Relaxed structures from a DFT study of an interstitial N2 molecule in amorphous In-Ga-Zn oxide (In:Ga:Zn = 4:2:3)

They can include metastable forms and reference structures, such as a clean host or a free molecule. Learned potentials proposed many of the starting structures, and made any amorphous part.

A periodic cell (Ga16In32N2O96Zn24), relaxed in r2SCAN:
170
Lattice="12.8314 0 0 0 12.8314 0 0 0 12.8314" pbc="T T T"
O 11.684 1.557 0.002
O 4.785 2.643 0.083
Zn 7.31 9.474 0.209
O 5.456 10.301 0.333
O 0.721 12.263 0.285
In 6.78 1.754 0.359
O 12.381 4.463 0.442
O 2.193 9.353 0.418
O 9.6 12.533 0.47
Zn 0.599 1.357 0.631
Zn 4.068 8.966 0.583
O 8.718 2.709 0.736
O 6.319 5.604 0.724
Zn 8.365 6.138 0.783
In 1.712 4.378 1.111
O 1.932 6.511 1.056
In 3.725 1.054 1.234
O 2.006 2.319 1.188
O 7.867 7.93 1.2
Zn 5.21 4.099 1.352
O 5.784 0.369 1.501
O 11.777 7.133 1.462
In 10.331 1.572 1.594
Zn 11.376 9.109 1.662
In 1.66 10.915 1.655
O 7.699 10.638 1.802
O 9.096 5.095 2.229
Zn 6.384 7.134 2.2
O 4.638 7.917 2.235
O 3.531 11.725 2.219
O 6.552 2.937 2.296
In 11.316 5.056 2.319
In 5.716 11.233 2.296
O 3.573 4.478 2.384
Zn 3.46 6.408 2.352
In 9.387 11.624 2.404
O 11.263 12.684 2.442
O 0.347 9.445 2.616
Ga 8.333 3.339 2.688
In 0.773 7.353 2.74
O 11.082 3.054 2.904
Zn 8.141 8.943 2.946
O 0.562 5.18 3.027
O 10.042 9.645 3.015
O 8.832 1.516 3.251
O 3.91 1.507 3.352
Zn 5.885 1.401 3.5
N 5.844 5.407 3.497
O 1.144 11.931 3.502
O 6.132 9.652 3.762
O 7.714 7.208 3.854
Ga 12.323 12.643 3.888
Zn 3.456 3.262 4.033
O 10.824 6.251 4.027
O 2.618 7.285 3.985
Ga 9.019 5.935 4.135
N 6.044 4.564 4.173
In 4.377 8.57 4.242
O 5.555 12.328 4.214
In 3.357 12.394 4.261
O 1.603 2.809 4.433
O 8.739 4.064 4.448
O 8.612 11.736 4.383
Ga 0.689 4.359 4.65
In 0.626 10.068 4.667
O 2.976 10.147 4.826
In 10.525 2.73 4.946
O 0.151 7.896 4.883
Ga 8.313 0.655 5.017
Zn 10 10.129 5
O 11.652 11.278 5.012
O 12.315 1.162 5.137
O 6.915 1.972 5.207
O 5.337 7.161 5.411
In 6.757 10.918 5.371
O 11.96 4.066 5.583
Ga 1.193 1.604 5.752
O 4.065 3.756 5.827
O 2.171 0.085 5.9
In 11.285 7.005 5.925
O 9.802 1.084 5.996
Zn 7.67 3.616 6.037
In 1.779 7.206 6.022
O 1.49 5.189 6.115
Zn 4.985 5.416 6.106
O 9.127 6.601 6.086
O 8.239 9.459 6.054
In 7.199 7.542 6.223
Zn 11.224 12.666 6.462
O 11.006 9.019 6.566
O 5.179 10.364 6.614
O 7.354 12.644 6.614
Ga 3.338 9.966 6.673
O 1.019 10.239 6.73
O 6.836 5.177 6.809
Zn 6.039 1.491 6.865
O 9.423 3.505 7.015
O 3.324 8.144 6.983
O 4.479 0.588 7.42
O 1.241 2.479 7.406
In 2.819 4.059 7.502
In 12.478 4.027 7.6
Zn 9.352 5.379 7.56
Zn 1.651 12.024 7.602
Ga 12.536 9.343 7.657
Zn 9.428 9.495 7.658
O 11.341 5.848 7.771
O 0.499 7.697 7.753
O 10.061 11.538 7.833
O 12.563 12.684 7.933
O 4.326 5.524 8.004
Ga 8.383 12.243 8.098
O 6.141 7.835 8.269
O 3.15 10.876 8.258
In 5.222 11.578 8.348
Ga 4.345 7.343 8.373
O 6.486 2.602 8.506
O 11.669 2.457 8.71
In 9.561 2.562 8.81
In 6.304 4.691 8.817
O 1.262 4.87 8.822
O 7.227 11.021 8.797
Ga 3.764 1.289 8.969
Ga 0.317 1.329 9.148
O 2.105 0.472 9.239
O 8.416 5.024 9.229
O 8.981 8.534 9.243
Ga 11.491 11.729 9.234
O 8.432 0.851 9.254
In 0 6.521 9.344
O 11.822 9.891 9.255
O 3.558 3.055 9.431
O 3.259 7.704 9.805
In 6.936 9.16 9.816
O 5.156 0.445 9.935
Zn 3.163 9.628 9.88
Ga 6.8 1.448 10.04
O 5.055 10.303 10.203
Zn 1.858 3.805 10.339
In 8.943 6.616 10.423
O 12.544 12.739 10.493
O 11.887 5.165 10.618
O 1.617 10.389 10.641
O 0.752 2.332 10.747
O 5.431 5.111 10.663
O 10.239 11.618 10.684
O 9.941 2.765 10.841
In 10.216 9.504 10.867
O 7.144 7.461 11.145
In 1.745 12.346 11.149
O 0.658 7.427 11.237
O 7.087 2.833 11.297
Zn 4.372 3.651 11.324
O 10.572 7.552 11.283
In 11.856 3.241 11.462
O 8.174 10.068 11.466
O 6.975 0.198 11.679
In 2.617 6.801 11.701
In 5.212 11.817 11.687
Zn 8.558 11.988 11.679
Ga 8.681 3.568 11.858
O 2.626 4.675 11.885
Ga 5.869 6.392 11.9
Zn 0.669 9.352 11.931
O 9.132 5.299 12.102
In 11.944 6.397 12.336
O 3.451 12.775 12.254
O 4.431 7.39 12.364
In 11.51 12.175 12.375
O 11.677 9.957 12.651

A periodic cell (Ga16In32N2O96Zn24), relaxed in HSE06:
170
Lattice="12.8314 0 0 0 12.8314 0 0 0 12.8314" pbc="T T T"
O 11.679 1.563 0.002
O 4.794 2.648 0.075
Zn 7.305 9.478 0.211
O 5.447 10.314 0.335
O 0.725 12.262 0.291
In 6.778 1.753 0.354
O 12.377 4.486 0.439
O 2.19 9.378 0.43
O 9.625 12.518 0.478
Zn 0.6 1.357 0.62
Zn 4.063 8.968 0.578
O 8.722 2.688 0.72
O 6.298 5.624 0.734
Zn 8.347 6.125 0.802
In 1.716 4.385 1.1
O 1.913 6.506 1.054
In 3.73 1.069 1.225
O 2.01 2.333 1.157
O 7.857 7.931 1.205
Zn 5.215 4.096 1.349
O 5.777 0.375 1.492
O 11.783 7.129 1.467
In 10.33 1.562 1.586
Zn 11.389 9.107 1.667
In 1.659 10.918 1.667
O 7.695 10.652 1.803
O 9.105 5.082 2.233
Zn 6.37 7.146 2.199
O 4.627 7.923 2.241
O 3.523 11.733 2.225
O 6.569 2.937 2.285
In 11.317 5.058 2.319
Zn 3.442 6.418 2.346
In 5.716 11.244 2.29
O 3.572 4.489 2.366
In 9.383 11.62 2.407
O 11.244 12.688 2.464
O 0.359 9.428 2.631
Ga 8.348 3.33 2.686
In 0.769 7.344 2.75
O 11.073 3.055 2.879
Zn 8.147 8.938 2.936
O 0.552 5.182 3.029
O 10.039 9.653 3.01
O 8.842 1.519 3.247
O 3.913 1.509 3.338
Zn 5.887 1.404 3.497
N 5.838 5.4 3.536
O 1.131 11.903 3.507
O 6.118 9.666 3.757
O 7.722 7.196 3.851
Ga 12.317 12.619 3.893
Zn 3.445 3.266 4.016
O 10.823 6.232 4.037
O 2.607 7.295 3.989
Ga 9.02 5.923 4.144
N 6.073 4.534 4.155
In 4.376 8.57 4.233
O 5.552 12.326 4.205
In 3.368 12.395 4.25
O 1.594 2.814 4.411
O 8.603 11.743 4.376
O 8.757 4.052 4.452
Ga 0.689 4.361 4.648
In 0.627 10.056 4.672
O 2.989 10.138 4.833
In 10.539 2.716 4.907
O 0.146 7.891 4.898
Ga 8.321 0.656 5.021
Zn 9.996 10.128 4.998
O 11.65 11.263 5.02
O 12.333 1.14 5.132
O 6.924 1.961 5.214
O 5.345 7.192 5.417
In 6.756 10.92 5.362
O 11.968 4.022 5.575
Ga 1.206 1.607 5.731
O 4.042 3.8 5.803
O 2.192 0.093 5.88
In 11.277 6.997 5.923
O 9.82 1.097 5.974
Zn 7.689 3.613 6.047
In 1.772 7.213 6.026
O 1.477 5.203 6.106
Zn 4.98 5.443 6.113
O 9.123 6.592 6.092
O 8.234 9.457 6.054
In 7.206 7.54 6.219
Zn 11.236 12.67 6.468
O 11.002 8.995 6.574
O 5.194 10.386 6.618
O 7.373 12.637 6.609
Ga 3.37 9.955 6.666
O 1 10.232 6.723
O 6.822 5.17 6.8
Zn 6.055 1.476 6.88
O 3.318 8.138 6.986
O 9.408 3.501 7.062
O 4.489 0.582 7.442
O 1.27 2.493 7.37
In 2.82 4.066 7.483
In 12.493 4.001 7.579
Zn 9.371 5.378 7.585
Zn 1.654 12.021 7.58
O 11.37 5.825 7.743
Ga 12.532 9.329 7.656
Zn 9.43 9.483 7.662
O 0.51 7.696 7.774
O 10.06 11.543 7.842
O 12.568 12.667 7.95
O 4.325 5.523 8.014
Ga 8.379 12.23 8.101
O 3.151 10.87 8.239
O 6.136 7.857 8.267
Ga 4.35 7.341 8.374
In 5.214 11.579 8.356
O 6.475 2.608 8.514
O 11.69 2.423 8.668
In 9.605 2.504 8.799
In 6.315 4.697 8.81
O 1.255 4.852 8.806
O 7.211 11.028 8.8
Ga 3.763 1.287 8.979
O 8.428 0.848 9.245
Ga 0.308 1.301 9.181
O 8.379 5.126 9.226
Ga 11.497 11.709 9.241
O 2.103 0.477 9.258
In 0.013 6.493 9.328
O 8.979 8.553 9.267
O 11.814 9.877 9.251
O 3.549 3.052 9.425
O 3.278 7.704 9.812
In 6.931 9.175 9.813
O 5.157 0.453 9.945
Zn 3.166 9.628 9.867
Ga 6.798 1.45 10.036
O 5.053 10.326 10.205
Zn 1.858 3.787 10.322
In 8.9 6.651 10.467
O 12.556 12.72 10.504
O 11.897 5.19 10.631
O 1.632 10.389 10.649
O 0.715 2.348 10.747
O 5.457 5.108 10.665
O 10.254 11.611 10.693
O 9.96 2.814 10.811
In 10.209 9.506 10.879
O 0.658 7.424 11.228
O 7.103 7.502 11.163
In 1.756 12.33 11.159
O 7.098 2.813 11.297
Zn 4.371 3.662 11.312
O 10.517 7.566 11.357
In 11.853 3.272 11.487
O 8.175 10.072 11.47
O 6.973 0.191 11.686
In 2.606 6.79 11.687
In 5.213 11.826 11.691
Zn 8.562 11.983 11.7
Ga 8.681 3.559 11.848
O 2.615 4.68 11.867
Ga 5.85 6.401 11.903
Zn 0.68 9.353 11.934
O 9.077 5.295 12.1
In 11.947 6.424 12.335
O 3.453 12.778 12.255
O 4.399 7.373 12.376
In 11.521 12.168 12.377
O 11.687 9.965 12.655
